Relaxed structures from a DFT study of these cases:
- Hf in place of one Si atom 0.6 Å below the Ni-terminated δ-Ni2Si(100) surface; axes b < a < c
- Hf in place of one Si atom 3.1 Å below the Ni-terminated δ-Ni2Si(100) surface; axes b < a < c
- Hf in place of one Si atom 3.5 Å below the Ni-terminated δ-Ni2Si(100) surface; axes b < a < c

They can include metastable forms, forms that only their symmetry keeps from distorting, and reference structures, such as a clean host or a free molecule. Many lattices were held, and may come from another functional. Learned potentials proposed many of the starting structures, and made any amorphous part.

A slab (1 Hf, 40 Ni and 19 Si atoms), relaxed in rev-vdW-DF2 with the first 24 atoms held:
60
Lattice="7.9554 0 0 -3.4654 6.5672 0 0 0 25.6" pbc="T T F"
Ni 0.833 1.489 5.5
Ni -0.9 4.773 5.5
Ni 3.056 2.662 6.145
Ni 1.323 5.945 6.145
Si 6.811 0.446 6.372
Si 5.078 3.729 6.372
Si 2.833 0.446 6.732
Si 1.101 3.729 6.732
Ni -0.922 2.662 6.958
Ni -2.655 5.945 6.958
Ni 4.811 1.489 7.603
Ni 3.078 4.773 7.603
Ni 1.412 1.794 8.006
Ni -0.321 5.078 8.006
Ni 7.145 0.622 8.652
Ni 5.412 3.905 8.652
Si 3.39 2.838 8.878
Si 1.657 6.122 8.878
Si -0.588 2.838 9.238
Si -2.321 6.122 9.238
Ni 3.167 0.622 9.464
Ni 1.434 3.905 9.464
Ni 5.39 1.794 10.109
Ni 3.657 5.078 10.109
Ni 0.808 1.476 10.534
Ni -0.922 4.761 10.52
Ni 3.052 2.66 11.143
Ni 1.321 5.945 11.126
Si 6.806 0.444 11.419
Si 5.078 3.729 11.398
Si 2.821 0.447 11.749
Si 1.094 3.72 11.748
Ni -0.921 2.66 12.057
Ni -2.656 5.948 12.057
Ni 4.803 1.468 12.594
Ni 3.055 4.78 12.593
Ni 1.361 1.769 13.008
Ni -0.324 5.078 12.954
Ni 7.126 0.613 13.722
Ni 5.396 3.898 13.655
Si 3.364 2.826 13.898
Si 1.649 6.119 13.948
Ni 3.101 0.604 14.413
Si -0.699 2.777 14.408
Ni 1.382 3.863 14.413
Si -2.435 6.067 14.408
Ni 5.222 1.796 15.089
Ni 3.563 4.941 15.089
Ni -0.771 4.842 15.354
Ni 0.945 1.549 15.536
Ni 1.226 5.896 16.137
Ni 3.002 2.635 16.173
Hf 6.896 0.492 16.65
Si 2.751 0.396 16.783
Ni -1.155 2.965 16.781
Si 1.013 3.691 16.782
Ni -2.537 5.584 16.781
Si 4.74 3.552 17.434
Ni 4.688 1.357 17.527
Ni 2.899 4.749 17.527

A slab (1 Hf, 40 Ni and 19 Si atoms), relaxed in rev-vdW-DF2 with the first 24 atoms held:
60
Lattice="7.9554 0 0 -3.4654 6.5672 0 0 0 25.6" pbc="T T F"
Ni 0.833 1.489 5.5
Ni -0.9 4.773 5.5
Ni 3.056 2.662 6.145
Ni 1.323 5.945 6.145
Si 6.811 0.446 6.372
Si 5.078 3.729 6.372
Si 2.833 0.446 6.732
Si 1.101 3.729 6.732
Ni -0.922 2.662 6.958
Ni -2.655 5.945 6.958
Ni 4.811 1.489 7.603
Ni 3.078 4.773 7.603
Ni 1.412 1.794 8.006
Ni -0.321 5.078 8.006
Ni 7.145 0.622 8.652
Ni 5.412 3.905 8.652
Si 3.39 2.838 8.878
Si 1.657 6.122 8.878
Si -0.588 2.838 9.238
Si -2.321 6.122 9.238
Ni 3.167 0.622 9.464
Ni 1.434 3.905 9.464
Ni 5.39 1.794 10.109
Ni 3.657 5.078 10.109
Ni 0.86 1.512 10.516
Ni -0.866 4.783 10.515
Ni 3.071 2.665 11.152
Ni 1.334 5.957 11.152
Si 6.836 0.465 11.331
Si 5.109 3.739 11.331
Si 1.132 3.746 11.742
Si 2.835 0.447 11.813
Ni -2.633 5.957 11.928
Ni -0.877 2.686 11.981
Ni 4.814 1.492 12.565
Ni 3.119 4.796 12.598
Ni 1.397 1.818 13.064
Ni -0.311 5.055 13.064
Ni 7.071 0.696 13.573
Ni 5.432 3.804 13.573
Si 3.398 2.864 13.875
Si 1.682 6.116 13.875
Si -0.593 2.837 14.358
Ni 3.279 0.682 14.456
Ni 1.4 3.888 14.491
Hf -2.392 6.086 14.531
Ni 5.44 1.822 15.106
Ni 3.485 4.988 15.095
Ni 0.976 1.676 15.75
Ni -0.666 4.788 15.75
Ni 3.152 2.698 16.136
Ni 1.407 6.007 16.136
Si 2.91 0.487 16.771
Si 6.852 0.451 16.77
Si 5.105 3.764 16.767
Ni -0.87 2.691 16.866
Si 1.236 3.803 16.883
Ni -2.561 5.997 17.052
Ni 4.87 1.523 17.462
Ni 3.169 4.822 17.481

A slab (1 Hf, 40 Ni and 19 Si atoms), relaxed in rev-vdW-DF2 with the first 24 atoms held:
60
Lattice="7.9554 0 0 -3.4654 6.5672 0 0 0 25.6" pbc="T T F"
Ni 0.833 1.489 5.5
Ni -0.9 4.773 5.5
Ni 3.056 2.662 6.145
Ni 1.323 5.945 6.145
Si 6.811 0.446 6.372
Si 5.078 3.729 6.372
Si 2.833 0.446 6.732
Si 1.101 3.729 6.732
Ni -0.922 2.662 6.958
Ni -2.655 5.945 6.958
Ni 4.811 1.489 7.603
Ni 3.078 4.773 7.603
Ni 1.412 1.794 8.006
Ni -0.321 5.078 8.006
Ni 7.145 0.622 8.652
Ni 5.412 3.905 8.652
Si 3.39 2.838 8.878
Si 1.657 6.122 8.878
Si -0.588 2.838 9.238
Si -2.321 6.122 9.238
Ni 3.167 0.622 9.464
Ni 1.434 3.905 9.464
Ni 5.39 1.794 10.109
Ni 3.657 5.078 10.109
Ni 0.824 1.449 10.544
Ni -0.875 4.806 10.51
Ni 3.074 2.663 11.147
Ni 1.335 5.952 11.126
Si 5.114 3.775 11.252
Si 6.842 0.414 11.502
Si 1.122 3.72 11.721
Si 2.816 0.447 11.817
Ni -0.912 2.653 11.948
Ni -2.601 5.933 12.177
Ni 4.812 1.446 12.55
Ni 3.052 4.796 12.601
Ni 1.354 1.845 13.043
Ni -0.296 5.025 13.001
Ni 5.337 3.782 13.463
Ni 7.264 0.534 13.812
Si 3.324 2.883 13.923
Si 1.671 6.153 13.93
Si -0.653 2.802 14.244
Ni 3.114 0.687 14.387
Ni 1.34 3.924 14.549
Ni 5.282 1.808 14.976
Ni 3.675 4.961 15.075
Hf -1.763 5.355 15.196
Ni 0.916 1.548 15.598
Ni 1.035 5.99 16.104
Ni 3.06 2.804 16.222
Si 6.662 0.487 16.355
Ni -1.068 2.816 16.559
Si 1.019 3.751 16.854
Si 2.719 0.685 16.969
Ni -2.876 6.211 17.247
Si 4.935 3.86 17.347
Ni 4.818 1.551 17.391
Ni 2.893 4.978 17.395
Ni -0.787 5.001 17.563

A slab (1 Hf, 40 Ni and 19 Si atoms), relaxed in rev-vdW-DF2 with the first 24 atoms held:
60
Lattice="7.9554 0 0 -3.4654 6.5672 0 0 0 25.6" pbc="T T F"
Ni 0.833 1.489 5.5
Ni -0.9 4.773 5.5
Ni 3.056 2.662 6.145
Ni 1.323 5.945 6.145
Si 6.811 0.446 6.372
Si 5.078 3.729 6.372
Si 2.833 0.446 6.732
Si 1.101 3.729 6.732
Ni -0.922 2.662 6.958
Ni -2.655 5.945 6.958
Ni 4.811 1.489 7.603
Ni 3.078 4.773 7.603
Ni 1.412 1.794 8.006
Ni -0.321 5.078 8.006
Ni 7.145 0.622 8.652
Ni 5.412 3.905 8.652
Si 3.39 2.838 8.878
Si 1.657 6.122 8.878
Si -0.588 2.838 9.238
Si -2.321 6.122 9.238
Ni 3.167 0.622 9.464
Ni 1.434 3.905 9.464
Ni 5.39 1.794 10.109
Ni 3.657 5.078 10.109
Ni 0.803 1.473 10.533
Ni -0.892 4.777 10.528
Ni 3.031 2.649 11.086
Ni 1.326 5.947 11.15
Si 5.127 3.755 11.351
Si 6.792 0.436 11.475
Si 2.859 0.443 11.801
Si 1.112 3.752 11.8
Ni -0.89 2.651 12.044
Ni -2.646 5.978 12.044
Ni 4.758 1.672 12.563
Ni 3.198 4.627 12.562
Ni 1.443 1.812 13.032
Ni -0.497 4.985 13.02
Ni 7.249 0.678 13.726
Ni 5.373 3.886 13.662
Hf 1.601 6.093 13.813
Si 3.382 2.835 14.065
Si -0.691 2.834 14.404
Si -2.384 6.041 14.405
Ni 3 0.656 14.621
Ni 1.368 3.749 14.621
Ni 5.286 1.821 15.111
Ni 3.619 4.979 15.111
Ni -0.857 4.796 15.607
Ni 0.773 1.458 15.688
Ni 2.957 2.611 16.295
Ni 1.198 5.881 16.275
Si 6.687 0.382 16.749
Ni -1.034 2.659 16.83
Ni -2.722 5.856 16.831
Si 2.746 0.404 16.943
Si 1.017 3.682 16.943
Si 4.899 3.636 17.061
Ni 4.748 1.407 17.512
Ni 2.973 4.769 17.513

A slab (1 Hf, 40 Ni and 19 Si atoms), relaxed in rev-vdW-DF2 with the first 24 atoms held:
60
Lattice="7.9554 0 0 -3.4654 6.5672 0 0 0 25.6" pbc="T T F"
Ni 0.833 1.489 5.5
Ni -0.9 4.773 5.5
Ni 3.056 2.662 6.145
Ni 1.323 5.945 6.145
Si 6.811 0.446 6.372
Si 5.078 3.729 6.372
Si 2.833 0.446 6.732
Si 1.101 3.729 6.732
Ni -0.922 2.662 6.958
Ni -2.655 5.945 6.958
Ni 4.811 1.489 7.603
Ni 3.078 4.773 7.603
Ni 1.412 1.794 8.006
Ni -0.321 5.078 8.006
Ni 7.145 0.622 8.652
Ni 5.412 3.905 8.652
Si 3.39 2.838 8.878
Si 1.657 6.122 8.878
Si -0.588 2.838 9.238
Si -2.321 6.122 9.238
Ni 3.167 0.622 9.464
Ni 1.434 3.905 9.464
Ni 5.39 1.794 10.109
Ni 3.657 5.078 10.109
Ni 0.833 1.489 10.493
Ni -0.855 4.796 10.518
Ni 1.354 5.961 11.097
Ni 3.073 2.67 11.188
Si 5.097 3.739 11.289
Si 6.815 0.447 11.485
Si 2.889 0.454 11.786
Si 1.139 3.77 11.786
Ni -0.895 2.677 11.94
Ni -2.627 5.959 11.941
Ni 4.883 1.373 12.654
Ni 3.024 4.896 12.654
Ni 1.3 1.735 12.931
Ni -0.175 5.154 13.036
Ni 5.566 3.987 13.454
Si 3.51 2.901 13.737
Ni 7.117 0.607 13.77
Si -0.597 2.844 14.287
Si -2.322 6.111 14.288
Ni 3.036 0.785 14.389
Ni 1.495 3.705 14.39
Ni 5.306 2.147 15.036
Ni 3.901 4.809 15.037
Hf 1.68 6.133 15.146
Ni -0.692 4.882 15.426
Ni 0.811 1.477 15.601
Ni 3.056 2.662 16.134
Si 2.741 0.522 16.708
Si 1.112 3.609 16.709
Ni -1.009 2.83 16.793
Ni -2.564 5.778 16.793
Si 4.859 3.612 17.005
Si 7.18 0.64 17.164
Ni 4.956 1.176 17.275
Ni 2.902 5.069 17.276
Ni 0.478 5.499 17.613
